Relaxed structures from a DFT study of the Σ41 (443)[1-10] symmetric tilt grain boundary in diamond-cubic Si

They can include metastable forms and reference structures, such as a clean host or a free molecule. Learned potentials proposed many of the starting structures, and made any amorphous part.

One form of the boundary (Si188), relaxed in r2SCAN:
188
Lattice="3.8497 0 0 0 24.6498 0 0 0 40.273" pbc="T T T"
Si 0.962 2.874 0.058
Si 2.887 10.745 0.216
Si 2.887 6.182 0.435
Si 0.962 9.556 0.845
Si 0.962 13.955 0.765
Si 2.887 17.236 1.283
Si 2.887 12.769 1.427
Si 0.962 20.619 1.669
Si 0.962 16.015 1.905
Si 2.887 23.912 2.032
Si 2.887 19.389 2.28
Si 0.962 2.586 2.392
Si 0.962 22.75 2.721
Si 2.887 5.867 2.767
Si 2.887 1.383 3.011
Si 0.962 9.264 3.17
Si 0.962 4.683 3.467
Si 2.887 8.033 3.664
Si 2.887 12.451 3.794
Si 0.962 15.69 4.255
Si 0.962 11.263 4.461
Si 2.887 19.099 4.619
Si 2.887 14.493 4.971
Si 0.962 22.505 5.075
Si 0.962 17.843 5.198
Si 2.887 1.102 5.323
Si 2.887 21.276 5.614
Si 0.962 4.371 5.828
Si 2.887 7.724 5.932
Si 0.962 24.647 6.14
Si 2.887 3.159 6.431
Si 0.962 6.579 6.603
Si 0.962 10.907 6.852
Si 2.887 9.635 7.297
Si 2.887 14.117 7.365
Si 0.962 17.451 7.498
Si 2.887 20.885 7.893
Si 0.962 12.925 8.138
Si 2.887 16.3 8.244
Si 0.962 19.615 8.341
Si 0.962 0.725 8.486
Si 2.887 2.117 8.549
Si 0.962 7.024 8.891
Si 2.887 8.357 9.278
Si 2.887 22.385 9.745
Si 2.887 3.726 10.243
Si 0.962 5.089 10.156
Si 0.962 23.683 10.17
Si 2.887 16.122 10.616
Si 0.962 19.397 10.635
Si 0.962 12.743 10.664
Si 2.887 20.567 11.213
Si 2.887 9.325 11.421
Si 0.962 17.218 11.397
Si 2.887 13.912 11.456
Si 0.962 10.624 11.873
Si 0.962 6.085 12.252
Si 2.887 2.988 12.519
Si 0.962 24.204 12.575
Si 2.887 7.339 12.713
Si 2.887 0.756 13.28
Si 0.962 4.053 13.356
Si 2.887 20.952 13.456
Si 0.962 17.556 13.701
Si 2.887 14.217 13.864
Si 0.962 22.203 13.904
Si 0.962 10.937 14.287
Si 2.887 18.765 14.338
Si 0.962 15.396 14.612
Si 2.887 7.67 15.028
Si 2.887 12.126 14.965
Si 0.962 4.371 15.625
Si 0.962 8.906 15.562
Si 2.887 1.046 15.695
Si 2.887 5.598 16.17
Si 0.962 22.458 16.229
Si 0.962 2.202 16.462
Si 2.887 19.058 16.647
Si 2.887 23.64 16.86
Si 0.962 15.708 16.967
Si 0.962 20.298 17.216
Si 2.887 12.422 17.337
Si 2.887 16.918 17.632
Si 0.962 9.193 17.92
Si 0.962 13.603 18.01
Si 2.887 5.896 18.488
Si 2.887 10.391 18.546
Si 0.962 2.525 18.798
Si 0.962 7.117 19.076
Si 2.887 23.913 19.195
Si 2.887 3.736 19.455
Si 0.962 20.586 19.541
Si 0.962 0.442 19.854
Si 2.887 17.231 19.972
Si 2.887 21.776 20.194
Si 0.962 13.905 20.353
Si 0.962 18.468 20.571
Si 2.887 10.694 20.901
Si 2.887 15.093 20.981
Si 0.962 7.413 21.419
Si 0.962 11.881 21.564
Si 2.887 4.03 21.806
Si 2.887 8.634 22.042
Si 0.962 0.738 22.169
Si 0.962 5.261 22.416
Si 2.887 22.064 22.529
Si 2.887 1.9 22.858
Si 0.962 18.783 22.904
Si 0.962 23.267 23.148
Si 2.887 15.386 23.307
Si 2.887 19.967 23.603
Si 0.962 16.617 23.8
Si 0.962 12.198 23.931
Si 2.887 8.96 24.391
Si 2.887 13.387 24.597
Si 0.962 5.551 24.756
Si 0.962 10.157 25.107
Si 2.887 2.145 25.211
Si 2.887 6.807 25.334
Si 0.962 23.548 25.459
Si 0.962 3.374 25.75
Si 2.887 20.279 25.964
Si 0.962 16.926 26.069
Si 2.887 0.003 26.277
Si 0.962 21.49 26.568
Si 2.887 18.071 26.739
Si 2.887 13.742 26.988
Si 0.962 15.015 27.433
Si 0.962 10.533 27.502
Si 2.887 7.198 27.634
Si 0.962 3.765 28.03
Si 2.887 11.725 28.275
Si 0.962 8.35 28.38
Si 2.887 5.035 28.477
Si 2.887 23.925 28.622
Si 0.962 22.533 28.686
Si 2.887 17.625 29.027
Si 0.962 16.293 29.414
Si 0.962 2.264 29.881
Si 2.887 0.967 30.306
Si 2.887 19.561 30.292
Si 0.962 20.924 30.38
Si 2.887 5.253 30.771
Si 0.962 8.528 30.753
Si 2.887 11.907 30.801
Si 0.962 4.083 31.35
Si 2.887 7.432 31.533
Si 0.962 10.738 31.593
Si 0.962 15.325 31.557
Si 2.887 14.026 32.01
Si 2.887 18.564 32.388
Si 2.887 0.446 32.711
Si 0.962 21.662 32.656
Si 0.962 17.311 32.85
Si 0.962 23.894 33.417
Si 2.887 20.597 33.493
Si 0.962 3.698 33.592
Si 2.887 7.094 33.837
Si 2.887 2.447 34.041
Si 0.962 10.433 34
Si 2.887 13.713 34.423
Si 0.962 5.885 34.474
Si 2.887 9.254 34.748
Si 0.962 12.524 35.101
Si 0.962 16.98 35.165
Si 2.887 15.744 35.699
Si 2.887 20.278 35.761
Si 0.962 23.604 35.831
Si 0.962 19.052 36.307
Si 2.887 2.192 36.366
Si 2.887 22.448 36.598
Si 0.962 5.591 36.784
Si 0.962 1.009 36.997
Si 2.887 8.941 37.103
Si 2.887 4.352 37.352
Si 0.962 12.228 37.474
Si 0.962 7.732 37.769
Si 2.887 11.047 38.147
Si 2.887 15.456 38.057
Si 0.962 18.754 38.625
Si 0.962 14.259 38.682
Si 2.887 22.125 38.934
Si 2.887 17.532 39.212
Si 0.962 0.737 39.332
Si 0.962 20.914 39.591
Si 2.887 4.064 39.678
Si 2.887 24.208 39.991
Si 0.962 7.419 40.109

One form of the boundary (Si192), relaxed in r2SCAN:
192
Lattice="3.8497 0 0 0 24.6498 0 0 0 40.8669" pbc="T T T"
Si 1.925 9.361 0.151
Si 0 1.486 0.263
Si 0 12.691 0.492
Si 1.925 4.797 0.554
Si 0 8.149 0.776
Si 1.925 15.92 1.047
Si 1.925 11.513 1.111
Si 0 14.724 1.69
Si 0 19.2 1.651
Si 1.925 17.957 2.237
Si 1.925 22.548 2.221
Si 0 1.222 2.619
Si 0 21.301 2.769
Si 1.925 4.497 2.905
Si 0 7.845 3.079
Si 1.925 0.044 3.307
Si 1.925 11.229 3.417
Si 0 3.337 3.673
Si 1.925 6.671 3.755
Si 0 10.021 3.91
Si 0 14.389 4.052
Si 1.925 17.598 4.586
Si 1.925 13.205 4.708
Si 0 20.997 5.096
Si 0 16.387 5.285
Si 1.925 19.71 5.618
Si 1.925 24.47 5.692
Si 0 3.119 6.082
Si 1.925 6.414 6.065
Si 0 23.176 6.139
Si 0 9.724 6.158
Si 1.925 8.6 6.788
Si 1.925 1.978 6.895
Si 0 5.35 6.87
Si 1.925 12.802 7.079
Si 0 11.576 7.555
Si 0 15.902 7.67
Si 1.925 19.167 7.884
Si 1.925 14.718 8.436
Si 0 22.554 8.361
Si 0 18.025 8.613
Si 1.925 21.286 8.771
Si 1.925 8.961 9.063
Si 0 5.7 9.221
Si 1.925 2.393 9.399
Si 0 10.229 9.474
Si 1.925 6.842 9.951
Si 0 3.577 10.165
Si 0 23.901 10.279
Si 1.925 0.477 10.756
Si 1.925 14.303 10.94
Si 0 17.675 10.965
Si 1.925 20.925 11.047
Si 0 10.851 11.696
Si 0 22.049 11.677
Si 0 15.444 11.753
Si 1.925 18.739 11.769
Si 1.925 12.145 12.143
Si 1.925 7.385 12.217
Si 0 4.062 12.55
Si 0 8.672 12.739
Si 1.925 0.88 13.126
Si 1.925 5.273 13.248
Si 0 2.064 13.783
Si 0 22.346 13.925
Si 1.925 18.995 14.08
Si 0 15.662 14.161
Si 1.925 23.554 14.418
Si 1.925 12.369 14.528
Si 0 20.17 14.756
Si 1.925 16.822 14.93
Si 0 8.976 15.066
Si 0 13.547 15.216
Si 1.925 5.632 15.598
Si 1.925 10.224 15.614
Si 0 2.399 16.144
Si 0 6.875 16.184
Si 1.925 23.838 16.724
Si 1.925 3.595 16.787
Si 0 20.474 17.059
Si 0 0.366 17.343
Si 1.925 17.122 17.281
Si 0 13.811 17.571
Si 1.925 21.686 17.684
Si 1.925 10.492 17.963
Si 0 18.324 17.97
Si 1.925 14.991 18.256
Si 0 7.189 18.538
Si 0 11.681 18.595
Si 1.925 3.906 19.144
Si 1.925 8.419 19.125
Si 0 0.644 19.673
Si 0 5.136 19.73
Si 1.925 21.984 20.012
Si 1.925 1.833 20.305
Si 0 18.651 20.298
Si 1.925 15.289 20.584
Si 0 23.164 20.697
Si 0 11.959 20.925
Si 1.925 19.853 20.988
Si 0 16.5 21.21
Si 1.925 8.729 21.481
Si 1.925 13.137 21.545
Si 0 5.45 22.084
Si 0 9.926 22.124
Si 1.925 2.101 22.654
Si 1.925 6.693 22.671
Si 0 23.428 23.052
Si 0 3.349 23.203
Si 1.925 20.152 23.338
Si 0 16.805 23.512
Si 1.925 24.606 23.74
Si 1.925 13.421 23.85
Si 0 21.313 24.107
Si 1.925 17.979 24.188
Si 0 14.629 24.343
Si 0 10.261 24.485
Si 1.925 7.052 25.02
Si 1.925 11.445 25.142
Si 0 3.653 25.53
Si 0 8.263 25.718
Si 1.925 0.18 26.126
Si 1.925 4.94 26.051
Si 1.925 18.236 26.499
Si 0 21.531 26.515
Si 0 1.474 26.572
Si 0 14.926 26.591
Si 1.925 16.05 27.221
Si 0 19.3 27.304
Si 1.925 22.672 27.329
Si 1.925 11.848 27.512
Si 0 13.074 27.989
Si 0 8.748 28.103
Si 1.925 5.483 28.317
Si 0 2.096 28.794
Si 1.925 9.932 28.869
Si 0 6.625 29.047
Si 1.925 3.364 29.205
Si 1.925 15.689 29.497
Si 0 18.95 29.655
Si 1.925 22.257 29.833
Si 0 14.421 29.907
Si 1.925 17.808 30.385
Si 0 21.072 30.598
Si 0 0.749 30.713
Si 1.925 24.173 31.19
Si 0 6.975 31.398
Si 1.925 10.347 31.373
Si 1.925 3.725 31.481
Si 0 2.601 32.111
Si 0 13.799 32.13
Si 1.925 5.911 32.203
Si 0 9.206 32.186
Si 1.925 12.505 32.576
Si 1.925 17.265 32.651
Si 0 20.588 32.983
Si 0 15.978 33.172
Si 1.925 23.77 33.56
Si 1.925 19.377 33.682
Si 0 22.586 34.217
Si 0 2.304 34.359
Si 1.925 5.654 34.514
Si 0 8.988 34.595
Si 1.925 1.096 34.852
Si 1.925 12.281 34.962
Si 0 4.48 35.189
Si 1.925 7.827 35.363
Si 0 15.674 35.499
Si 0 11.103 35.65
Si 1.925 14.426 36.047
Si 1.925 19.018 36.031
Si 0 17.775 36.618
Si 0 22.251 36.578
Si 1.925 0.812 37.157
Si 1.925 21.054 37.221
Si 0 4.175 37.492
Si 1.925 7.528 37.714
Si 0 24.284 37.776
Si 0 10.839 38.005
Si 1.925 2.964 38.117
Si 0 6.326 38.403
Si 1.925 14.157 38.396
Si 1.925 9.659 38.69
Si 0 12.969 39.029
Si 0 17.461 38.971
Si 1.925 16.231 39.558
Si 1.925 20.744 39.577
Si 0 24.006 40.106
Si 0 19.514 40.164
Si 1.925 2.666 40.445
Si 0 5.999 40.732
Si 1.925 22.817 40.739

One form of the boundary (Si184), relaxed in r2SCAN:
184
Lattice="3.8497 0 0 0 24.6498 0 0 0 39.4504" pbc="T T T"
Si 0.962 12.579 0.197
Si 2.887 4.798 0.276
Si 2.887 15.95 0.528
Si 0.962 8.174 0.594
Si 2.887 11.399 0.92
Si 0.962 19.263 0.979
Si 0.962 14.733 1.132
Si 2.887 18.055 1.592
Si 2.887 22.525 1.574
Si 0.962 1.149 2.165
Si 0.962 21.319 2.189
Si 2.887 4.516 2.615
Si 2.887 24.586 2.75
Si 0.962 7.881 2.942
Si 0.962 3.276 3.2
Si 2.887 11.066 3.275
Si 0.962 14.414 3.445
Si 2.887 6.689 3.59
Si 2.887 17.738 3.916
Si 0.962 9.935 4.094
Si 2.887 13.234 4.095
Si 0.962 16.511 4.475
Si 0.962 21.026 4.556
Si 2.887 19.779 5.108
Si 2.887 24.305 5.085
Si 0.962 2.989 5.528
Si 0.962 23.116 5.739
Si 2.887 6.442 5.939
Si 2.887 1.762 6.166
Si 0.962 5.185 6.417
Si 2.887 12.921 6.386
Si 0.962 9.66 6.531
Si 0.962 16.151 6.769
Si 2.887 8.466 7.261
Si 0.962 11.898 7.277
Si 2.887 14.986 7.41
Si 2.887 19.414 7.435
Si 0.962 18.136 7.953
Si 0.962 22.813 8.109
Si 2.887 1.435 8.513
Si 2.887 21.525 8.536
Si 0.962 4.837 8.682
Si 0.962 0.292 9.296
Si 2.887 3.648 9.282
Si 0.962 12.738 9.546
Si 2.887 14.13 9.592
Si 2.887 8.024 9.714
Si 0.962 6.704 10.13
Si 0.962 17.323 10.159
Si 2.887 20.725 10.698
Si 2.887 16.112 10.853
Si 0.962 19.437 11.092
Si 0.962 11.193 11.328
Si 2.887 9.777 11.407
Si 2.887 3.955 11.588
Si 0.962 0.622 11.75
Si 0.962 5.245 12.027
Si 2.887 1.811 12.488
Si 2.887 22.065 12.615
Si 0.962 23.311 13.06
Si 2.887 15.78 13.222
Si 0.962 19.071 13.364
Si 0.962 12.301 13.45
Si 2.887 9.12 13.798
Si 0.962 16.862 14.041
Si 2.887 20.197 14.001
Si 2.887 13.551 14.052
Si 0.962 5.722 14.316
Si 0.962 10.252 14.609
Si 2.887 2.293 14.815
Si 2.887 6.965 14.868
Si 0.962 3.566 15.375
Si 0.962 23.722 15.414
Si 2.887 0.278 16.036
Si 2.887 20.51 16.244
Si 0.962 17.158 16.361
Si 2.887 13.843 16.456
Si 0.962 21.732 16.71
Si 0.962 10.537 16.945
Si 2.887 18.325 17.072
Si 2.887 7.224 17.242
Si 0.962 14.997 17.231
Si 2.887 11.761 17.564
Si 0.962 3.877 17.736
Si 0.962 8.402 17.925
Si 2.887 5.102 18.339
Si 2.887 0.603 18.373
Si 0.962 1.83 18.947
Si 0.962 22.012 19.014
Si 2.887 18.629 19.389
Si 0.962 15.318 19.579
Si 2.887 23.217 19.578
Si 2.887 12.071 19.922
Si 0.962 19.852 20.001
Si 0.962 8.699 20.254
Si 2.887 16.476 20.319
Si 0.962 13.251 20.645
Si 2.887 5.386 20.705
Si 2.887 9.917 20.857
Si 0.962 2.125 21.299
Si 0.962 6.595 21.317
Si 2.887 3.331 21.914
Si 2.887 23.501 21.89
Si 0.962 20.134 22.34
Si 0.962 0.064 22.476
Si 2.887 16.769 22.668
Si 2.887 21.374 22.925
Si 0.962 13.584 23
Si 2.887 10.236 23.171
Si 0.962 17.96 23.316
Si 0.962 6.912 23.642
Si 0.962 11.416 23.82
Si 2.887 14.715 23.819
Si 2.887 8.139 24.2
Si 2.887 3.624 24.281
Si 0.962 0.345 24.81
Si 0.962 4.871 24.833
Si 2.887 21.661 25.253
Si 2.887 1.534 25.464
Si 0.962 18.208 25.664
Si 0.962 22.888 25.891
Si 0.962 11.728 26.111
Si 2.887 19.464 26.142
Si 2.887 14.99 26.256
Si 2.887 8.499 26.494
Si 2.887 12.752 27.003
Si 0.962 16.184 26.986
Si 0.962 9.664 27.135
Si 0.962 5.235 27.16
Si 2.887 6.514 27.679
Si 2.887 1.837 27.835
Si 0.962 23.214 28.238
Si 0.962 3.125 28.261
Si 2.887 19.813 28.408
Si 0.962 21.002 29.007
Si 2.887 24.358 29.021
Si 0.962 10.52 29.317
Si 2.887 11.912 29.271
Si 0.962 16.626 29.439
Si 2.887 7.326 29.884
Si 2.887 17.946 29.856
Si 0.962 3.925 30.423
Si 0.962 8.538 30.578
Si 2.887 5.213 30.817
Si 2.887 13.457 31.053
Si 0.962 14.873 31.132
Si 0.962 20.695 31.313
Si 2.887 24.028 31.476
Si 2.887 19.405 31.753
Si 0.962 22.839 32.213
Si 0.962 2.585 32.34
Si 2.887 1.339 32.785
Si 0.962 8.87 32.947
Si 2.887 5.579 33.089
Si 2.887 12.349 33.176
Si 0.962 15.53 33.523
Si 0.962 4.453 33.727
Si 2.887 7.788 33.766
Si 0.962 11.099 33.777
Si 2.887 18.928 34.041
Si 2.887 14.397 34.334
Si 0.962 22.357 34.541
Si 0.962 17.685 34.593
Si 2.887 0.927 35.139
Si 2.887 21.084 35.1
Si 0.962 24.372 35.762
Si 0.962 4.14 35.969
Si 2.887 7.492 36.087
Si 0.962 10.806 36.181
Si 2.887 2.917 36.436
Si 2.887 14.113 36.67
Si 0.962 6.325 36.797
Si 2.887 9.653 36.957
Si 0.962 17.426 36.967
Si 0.962 12.889 37.289
Si 2.887 20.773 37.461
Si 2.887 16.248 37.65
Si 0.962 19.548 38.064
Si 0.962 24.047 38.099
Si 2.887 2.638 38.739
Si 2.887 22.82 38.672
Si 0.962 6.021 39.114
Si 0.962 1.432 39.304
Si 2.887 9.332 39.305

The cleaved cell (Si188, net moment 2 μB), relaxed in r2SCAN with forces of up to 0.19 eV/Å left:
188
Lattice="3.8497 0 0 0 24.6498 0 0 0 53.273" pbc="T T F"
Si 2.887 16.985 6.895
Si 2.887 21.76 6.862
Si 0.962 20.486 7.039
Si 0.962 11.632 7.128
Si 0.962 18.226 7.289
Si 2.887 10.571 7.643
Si 2.887 2.117 8.09
Si 2.887 15.002 8.123
Si 0.962 7.246 8.189
Si 0.962 13.653 8.283
Si 2.887 8.489 8.65
Si 0.962 1.086 8.76
Si 2.887 22.453 9.117
Si 0.962 5.286 9.452
Si 2.887 3.93 9.562
Si 0.962 19.243 9.58
Si 0.962 23.642 9.725
Si 2.887 15.979 10.266
Si 2.887 20.429 10.263
Si 0.962 12.897 10.573
Si 0.962 17.206 10.775
Si 2.887 9.396 10.88
Si 0.962 10.664 11.42
Si 2.887 13.952 11.403
Si 0.962 6.199 11.61
Si 2.887 3.11 11.84
Si 0.962 24.231 12.047
Si 2.887 7.412 12.148
Si 2.887 0.844 12.647
Si 2.887 20.859 12.592
Si 0.962 4.144 12.702
Si 0.962 17.581 13.103
Si 0.962 22.117 13.167
Si 2.887 14.28 13.682
Si 2.887 18.787 13.719
Si 0.962 10.964 13.83
Si 0.962 15.502 14.227
Si 2.887 7.708 14.477
Si 2.887 12.119 14.57
Si 0.962 4.419 14.989
Si 2.887 1.097 15.059
Si 0.962 8.925 15.052
Si 0.962 22.421 15.517
Si 2.887 5.624 15.583
Si 0.962 2.246 15.834
Si 2.887 19.094 16.043
Si 2.887 23.635 16.146
Si 0.962 15.803 16.544
Si 0.962 20.322 16.616
Si 2.887 12.438 16.905
Si 2.887 17.007 17.151
Si 0.962 9.214 17.406
Si 0.962 13.65 17.518
Si 2.887 5.917 17.908
Si 2.887 10.397 18.062
Si 0.962 2.558 18.177
Si 0.962 7.127 18.522
Si 2.887 23.919 18.51
Si 2.887 3.756 18.859
Si 0.962 20.617 18.946
Si 0.962 0.451 19.192
Si 2.887 17.3 19.475
Si 2.887 21.811 19.581
Si 0.962 13.948 19.849
Si 0.962 18.531 20.044
Si 2.887 10.715 20.399
Si 2.887 15.142 20.457
Si 0.962 7.43 20.865
Si 0.962 11.911 21.042
Si 2.887 4.051 21.214
Si 0.962 0.751 21.523
Si 2.887 8.645 21.505
Si 0.962 5.275 21.843
Si 2.887 22.095 21.924
Si 2.887 1.91 22.235
Si 0.962 18.833 22.366
Si 0.962 23.297 22.538
Si 2.887 15.427 22.777
Si 2.887 20.015 23.043
Si 0.962 16.66 23.254
Si 0.962 12.229 23.401
Si 2.887 8.98 23.847
Si 2.887 13.42 24.059
Si 0.962 5.571 24.183
Si 2.887 2.161 24.597
Si 0.962 10.178 24.562
Si 2.887 6.825 24.775
Si 0.962 23.576 24.853
Si 0.962 3.387 25.153
Si 2.887 20.315 25.4
Si 0.962 16.958 25.52
Si 2.887 0.026 25.673
Si 0.962 21.529 25.981
Si 2.887 18.102 26.181
Si 2.887 13.771 26.445
Si 0.962 15.043 26.883
Si 0.962 10.556 26.955
Si 2.887 7.223 27.075
Si 0.962 3.787 27.435
Si 2.887 11.749 27.726
Si 0.962 8.372 27.829
Si 2.887 5.054 27.893
Si 2.887 23.958 28.025
Si 0.962 22.569 28.092
Si 2.887 17.642 28.466
Si 0.962 16.313 28.864
Si 0.962 2.296 29.289
Si 2.887 1.002 29.706
Si 2.887 19.586 29.709
Si 0.962 20.95 29.775
Si 2.887 5.281 30.187
Si 0.962 8.556 30.205
Si 2.887 11.932 30.25
Si 0.962 4.114 30.758
Si 2.887 7.454 30.975
Si 0.962 10.771 31.048
Si 0.962 15.343 31.011
Si 2.887 14.042 31.471
Si 2.887 18.592 31.809
Si 0.962 21.706 32.04
Si 2.887 0.485 32.106
Si 0.962 17.341 32.286
Si 0.962 23.937 32.809
Si 2.887 20.646 32.868
Si 0.962 3.734 32.997
Si 2.887 7.123 33.284
Si 2.887 2.486 33.432
Si 0.962 10.477 33.46
Si 0.962 5.907 33.91
Si 2.887 13.723 33.893
Si 2.887 9.294 34.185
Si 0.962 12.549 34.616
Si 0.962 17.006 34.604
Si 2.887 15.76 35.135
Si 2.887 20.333 35.123
Si 0.962 23.653 35.224
Si 0.962 19.122 35.669
Si 2.887 2.234 35.75
Si 2.887 22.491 35.971
Si 0.962 5.609 36.221
Si 0.962 1.066 36.383
Si 2.887 8.992 36.533
Si 2.887 4.363 36.789
Si 0.962 12.261 37.029
Si 0.962 7.774 37.153
Si 2.887 15.469 37.491
Si 2.887 11.053 37.684
Si 0.962 18.843 37.975
Si 0.962 14.322 38.233
Si 2.887 22.167 38.298
Si 2.887 17.607 38.478
Si 0.962 0.805 38.717
Si 0.962 20.986 38.994
Si 2.887 4.059 39.122
Si 2.887 24.261 39.305
Si 0.962 7.455 39.47
Si 0.962 2.889 39.835
Si 2.887 6.223 40.027
Si 2.887 10.748 40.056
Si 0.962 9.498 40.647
Si 0.962 14.059 40.647
Si 2.887 17.366 40.774
Si 2.887 12.815 41.243
Si 0.962 20.699 41.362
Si 0.962 16.29 41.589
Si 2.887 23.959 41.59
Si 2.887 19.451 41.846
Si 0.962 2.548 42.212
Si 2.887 5.834 42.314
Si 0.962 22.86 42.362
Si 2.887 1.32 42.755
Si 0.962 8.997 42.975
Si 0.962 4.736 43.079
Si 2.887 7.803 43.547
Si 2.887 12.261 43.564
Si 0.962 17.229 43.857
Si 0.962 11.049 44.004
Si 2.887 18.554 44.001
Si 0.962 15.084 44.555
Si 0.962 23.561 44.69
Si 2.887 0.252 44.861
Si 2.887 13.997 45.102
Si 0.962 21.331 45.213
Si 0.962 5.344 45.415
Si 2.887 6.662 45.607
Si 2.887 20.184 45.685
Si 0.962 3.142 46.089
Si 2.887 1.995 46.411

The cleaved cell (Si188, net moment 2 μB), relaxed in r2SCAN:
188
Lattice="3.8497 0 0 0 24.6498 0 0 0 53.273" pbc="T T F"
Si 2.887 14.813 6.902
Si 0.962 15.97 7.174
Si 2.887 19.501 7.593
Si 2.887 8.4 7.655
Si 0.962 18.184 7.801
Si 0.962 9.546 8.126
Si 2.887 2.304 8.195
Si 2.887 13.103 8.483
Si 0.962 11.768 8.666
Si 0.962 3.375 8.768
Si 0.962 23.977 9.24
Si 2.887 6.817 9.378
Si 0.962 5.499 9.552
Si 2.887 20.682 9.634
Si 2.887 0.538 9.701
Si 0.962 17.603 10.141
Si 0.962 21.885 10.199
Si 2.887 14.196 10.574
Si 2.887 18.713 10.882
Si 0.962 11.103 11.004
Si 0.962 15.439 11.074
Si 2.887 7.729 11.525
Si 0.962 4.609 11.818
Si 2.887 12.201 11.771
Si 2.887 1.102 12.022
Si 0.962 8.96 12.029
Si 0.962 22.388 12.527
Si 0.962 2.351 12.64
Si 2.887 5.684 12.651
Si 2.887 23.636 13.126
Si 2.887 19.105 13.163
Si 0.962 15.793 13.445
Si 0.962 20.336 13.699
Si 2.887 12.504 14.061
Si 2.887 16.972 14.139
Si 0.962 9.249 14.399
Si 0.962 13.722 14.591
Si 0.962 2.624 15.043
Si 2.887 5.94 14.958
Si 2.887 10.411 15.099
Si 0.962 7.166 15.531
Si 2.887 23.933 15.485
Si 2.887 3.766 15.832
Si 0.962 20.647 16.008
Si 0.962 0.506 16.104
Si 2.887 17.291 16.472
Si 2.887 21.849 16.613
Si 0.962 14.003 16.912
Si 0.962 18.533 17.046
Si 2.887 10.73 17.431
Si 2.887 15.178 17.525
Si 0.962 7.459 17.875
Si 0.962 11.936 18.06
Si 2.887 4.059 18.19
Si 0.962 0.791 18.463
Si 2.887 8.663 18.53
Si 0.962 5.287 18.821
Si 2.887 22.135 18.944
Si 2.887 1.928 19.214
Si 0.962 18.85 19.37
Si 0.962 23.348 19.528
Si 2.887 15.463 19.833
Si 2.887 20.041 20.042
Si 0.962 16.695 20.295
Si 0.962 12.254 20.419
Si 2.887 8.996 20.867
Si 2.887 13.443 21.086
Si 0.962 5.582 21.166
Si 2.887 2.178 21.582
Si 0.962 10.199 21.571
Si 2.887 6.831 21.769
Si 0.962 23.618 21.85
Si 0.962 3.402 22.144
Si 2.887 20.346 22.4
Si 0.962 16.997 22.553
Si 2.887 0.058 22.681
Si 0.962 21.564 22.975
Si 2.887 18.143 23.206
Si 2.887 13.797 23.467
Si 0.962 15.073 23.903
Si 0.962 10.573 23.959
Si 2.887 7.221 24.069
Si 0.962 3.787 24.434
Si 2.887 11.766 24.732
Si 0.962 8.378 24.812
Si 2.887 5.053 24.898
Si 2.887 23.983 25.033
Si 0.962 22.595 25.097
Si 2.887 17.684 25.487
Si 0.962 16.354 25.876
Si 0.962 2.304 26.3
Si 2.887 1.012 26.729
Si 2.887 19.627 26.732
Si 0.962 20.988 26.799
Si 2.887 5.282 27.192
Si 0.962 8.566 27.182
Si 2.887 11.951 27.249
Si 0.962 4.117 27.773
Si 2.887 7.466 27.951
Si 0.962 10.779 28.028
Si 0.962 15.375 28.011
Si 2.887 14.073 28.459
Si 2.887 18.626 28.825
Si 2.887 0.494 29.139
Si 0.962 21.72 29.078
Si 0.962 17.374 29.286
Si 0.962 23.947 29.848
Si 2.887 20.662 29.918
Si 0.962 3.737 30.018
Si 2.887 7.138 30.253
Si 0.962 10.48 30.431
Si 2.887 2.49 30.475
Si 0.962 5.93 30.884
Si 2.887 13.758 30.872
Si 2.887 9.3 31.164
Si 0.962 12.565 31.55
Si 0.962 17.043 31.598
Si 2.887 15.806 32.123
Si 2.887 20.342 32.184
Si 0.962 23.655 32.265
Si 0.962 19.123 32.73
Si 2.887 2.235 32.804
Si 2.887 22.503 33.035
Si 0.962 5.641 33.189
Si 0.962 1.051 33.441
Si 2.887 8.99 33.513
Si 2.887 4.409 33.76
Si 0.962 12.266 33.928
Si 0.962 7.783 34.166
Si 2.887 15.522 34.476
Si 2.887 11.074 34.598
Si 0.962 18.831 35.045
Si 0.962 14.325 35.095
Si 2.887 22.175 35.374
Si 2.887 17.612 35.614
Si 0.962 0.771 35.781
Si 0.962 20.976 36.047
Si 2.887 4.128 36.081
Si 0.962 7.469 36.498
Si 2.887 24.239 36.455
Si 0.962 2.938 36.714
Si 2.887 10.756 36.949
Si 2.887 6.252 37.105
Si 0.962 14.031 37.443
Si 0.962 9.552 37.592
Si 2.887 17.333 37.951
Si 2.887 12.829 38.07
Si 0.962 20.689 38.412
Si 0.962 16.123 38.553
Si 2.887 23.934 38.781
Si 0.962 2.655 39.033
Si 2.887 19.459 39.013
Si 2.887 5.949 39.435
Si 0.962 22.787 39.533
Si 2.887 1.456 39.624
Si 0.962 9.225 39.933
Si 0.962 4.766 40.077
Si 2.887 12.51 40.407
Si 2.887 8.01 40.553
Si 0.962 15.826 40.89
Si 0.962 11.305 41.038
Si 2.887 19.18 41.368
Si 2.887 14.607 41.491
Si 2.887 1.2 41.911
Si 0.962 22.556 41.934
Si 0.962 17.943 41.965
Si 0.962 4.485 42.415
Si 2.887 21.289 42.49
Si 0.962 0.165 42.771
Si 2.887 7.709 42.906
Si 2.887 3.277 42.956
Si 0.962 10.939 43.374
Si 0.962 6.528 43.596
Si 2.887 14.203 43.829
Si 2.887 9.766 44.011
Si 0.962 17.471 44.3
Si 0.962 13.026 44.374
Si 2.887 16.287 44.818
Si 2.887 20.707 44.805
Si 0.962 1.057 45.026
Si 2.887 2.405 45.133
Si 0.962 19.534 45.335
Si 2.887 22.796 45.766
Si 0.962 5.619 45.912
Si 0.962 7.881 46.159
Si 2.887 4.392 46.344
Si 2.887 9.155 46.284
Si 0.962 23.818 46.371
